Relaxed surfaces of Ti6Pb2O (P-3m1)

Miller indices refer to the conventional cell with roughly a = 6.0 Å, c = 4.8 Å. A slab's termination, or an adsorbate's site, needn't be the most stable one. Unless it was free, the lattice is the bulk crystal's, which may come from another functional.

A (30-31) slab (7 O, 14 Pb and 42 Ti atoms, net moment 0.5 μB), relaxed in r2SCAN with the first 23 atoms held:
63
Lattice="6.0035 0 0 -3.0017 15.3582 0 0 0 25.6585" pbc="T T F"
Ti -1.453 12.68 10.99
Ti 1.453 12.68 10.99
Pb 3.002 15.245 10.983
Ti 3.002 0.012 11.098
Ti 0 7.263 11.708
Pb 3.002 7.388 11.824
Ti -1.453 9.954 11.816
Ti 1.453 9.954 11.816
O 0 13.58 12.214
Ti 1.548 1.848 12.611
Ti 4.455 1.848 12.611
Pb 0 4.414 12.604
Ti 3.002 4.538 12.72
Ti 0 11.79 13.329
Pb 3.002 11.915 13.445
Ti -1.453 14.48 13.437
Ti 1.453 14.48 13.437
O 3.002 2.748 13.835
Ti 1.548 6.375 14.233
Ti 4.455 6.375 14.233
Pb 0 8.94 14.225
Ti 3.002 9.065 14.341
Ti 3.002 0.959 14.95
Pb 2.979 6.287 7.611
O -2.985 15.293 7.737
Ti 1.47 3.643 7.838
Ti 4.541 3.747 7.863
Ti -0.014 6.33 8.046
Ti 1.469 0.901 8.491
Ti 4.565 0.93 8.474
Pb 0.021 13.692 8.509
Ti 3.028 13.51 8.608
O 0.037 4.53 9.056
Pb 2.998 10.69 9.196
Ti -1.473 8.182 9.385
Ti 1.468 8.181 9.387
Ti -0.004 10.868 9.464
Ti -0.009 2.697 10.113
Pb 3 2.834 10.213
Ti 1.509 5.408 10.256
Ti 4.511 5.394 10.25
O -0.001 9.084 10.564
Pb -0.003 1.079 15.014
Ti 1.542 3.64 15.086
Ti 4.472 3.635 15.079
O 3.001 7.243 15.495
Ti -1.509 10.921 15.796
Ti 1.504 10.914 15.797
Pb -0.01 13.47 15.821
Ti 3.001 13.605 15.885
Ti 2.991 5.453 16.603
Ti -1.534 8.155 16.674
Ti 1.525 8.155 16.673
Pb -0.007 5.625 16.84
O 2.982 11.804 16.986
Ti 1.431 0.084 17.402
Ti 4.502 0.074 17.392
Ti 0.052 2.782 17.367
Pb 3.03 2.627 17.624
Ti 3.011 10.017 18.01
Ti -1.572 12.655 18.196
Ti 1.548 12.732 18.19
Pb 0.014 10.087 18.438

A (01-11) slab (6 O, 12 Pb and 36 Ti atoms), relaxed in r2SCAN:
54
Lattice="7.6991 0 0 3.0305 11.0235 0 0 0 25.2677" pbc="T T F"
O 0.31 0.211 7.532
Ti 6.171 7.566 7.807
Ti 0.786 2.022 7.858
Ti 4.974 10.349 7.921
Ti 7.211 4.975 7.969
Pb 2.307 4.297 8.681
Pb 7.697 9.831 8.726
Ti 3.368 1.511 8.918
Ti 8.778 6.994 8.925
Pb 6.028 2.641 9.312
Pb 3.722 8.104 9.294
Ti 4.851 5.39 9.436
Ti 10.287 10.916 9.355
Ti 6.454 7.532 10.395
Ti 1.056 2.025 10.46
Ti 7.636 4.843 10.54
Ti 5.265 10.359 10.548
O 2.981 1.287 10.911
O 8.357 6.791 10.919
Ti 3.72 3.261 11.187
Ti 9.129 8.745 11.159
Ti 4.929 0.603 11.265
Ti 2.611 6.091 11.27
Ti 6.404 2.628 12.302
Ti 4.111 8.128 12.3
Pb 5.336 5.445 12.358
Pb 10.665 10.959 12.362
Pb 1.403 3.82 12.91
Pb 6.803 9.329 12.905
Ti 2.627 1.137 12.967
Ti 8.033 6.636 12.965
Ti 4.127 3.173 13.997
Ti 9.508 8.662 14.003
Ti 5.308 0.519 14.109
Ti 3.018 6.003 14.08
O 6.08 2.474 14.348
O 3.757 7.978 14.357
Ti 6.802 4.422 14.728
Ti 4.504 9.928 14.72
Ti 5.682 7.239 14.808
Ti 7.983 1.733 14.872
Ti 1.887 3.875 15.831
Ti 7.181 9.372 15.913
Pb 3.016 1.16 15.973
Pb 8.409 6.624 15.956
Ti 5.659 2.27 16.342
Ti 3.37 7.753 16.35
Pb 9.771 10.457 16.541
Pb 4.43 4.967 16.586
Ti 7.225 4.291 17.299
Ti 4.795 9.938 17.346
Ti 5.952 7.241 17.41
Ti 0.567 1.699 17.46
O 6.428 9.051 17.736

A (01-13) slab (7 O, 14 Pb and 42 Ti atoms, net moment 2.6 μB), relaxed in r2SCAN with the first 28 atoms held:
63
Lattice="5.9857 0 0 2.9668 16.3221 0 0 0 26.5436" pbc="T T F"
O 0 0 10.977
Pb 5.975 3.646 11.047
Ti 2.977 3.732 11.151
Ti 4.54 10.18 11.512
Ti 7.433 10.187 11.543
Ti 4.53 1.172 11.94
Ti 1.438 1.179 11.972
Ti 3 7.626 12.333
Pb 5.988 7.712 12.436
O 5.977 11.359 12.507
Pb 5.967 15.005 12.577
Ti 2.969 15.091 12.681
Ti 1.564 5.216 13.042
Ti 4.458 5.223 13.074
Ti 4.522 12.531 13.47
Ti 7.415 12.538 13.502
Ti 6.011 2.663 13.863
Pb 3.013 2.749 13.966
O 3.002 6.395 14.037
Pb 2.992 10.041 14.107
Ti 5.98 10.127 14.211
Ti 1.483 0.26 14.604
Ti 4.575 0.253 14.572
Ti 1.547 7.567 15
Ti 4.44 7.574 15.032
Ti 6.003 14.021 15.393
Pb 3.005 14.108 15.496
O 6.013 1.432 15.567
Ti 4.549 15.945 7.498
Ti 7.684 15.883 7.622
Pb 6.019 13.406 7.775
Ti 3.017 13.457 8.143
Ti 4.479 11.122 8.921
Ti 7.478 11.113 8.949
Pb 3.042 1.389 9.283
Pb 2.989 8.588 9.301
Ti 6.056 1.224 9.371
Ti 5.993 8.682 9.651
O 2.993 5.079 9.779
Ti 4.422 15.15 9.934
Ti 7.49 15.135 9.996
Ti 1.531 6.158 10.412
Ti 4.401 6.191 10.447
Ti 5.952 12.6 10.807
Pb 2.966 12.681 10.945
Pb 6.014 5.076 15.623
Ti 3.029 5.147 15.75
Ti 4.56 11.581 16.096
Ti 7.458 11.6 16.12
Ti 1.49 2.6 16.542
Ti 4.563 2.585 16.618
O 5.994 12.676 16.759
Ti 3.012 9.086 16.893
Pb 6.006 9.181 17.116
Pb 2.957 0.021 17.249
Ti 5.931 0.192 17.162
Ti 1.564 6.677 17.617
Ti 4.46 6.674 17.644
O 3.001 7.748 18.272
Ti 5.916 4.243 18.432
Pb 2.938 4.267 18.73
Ti 1.254 1.834 18.92
Ti 4.398 1.747 19.051
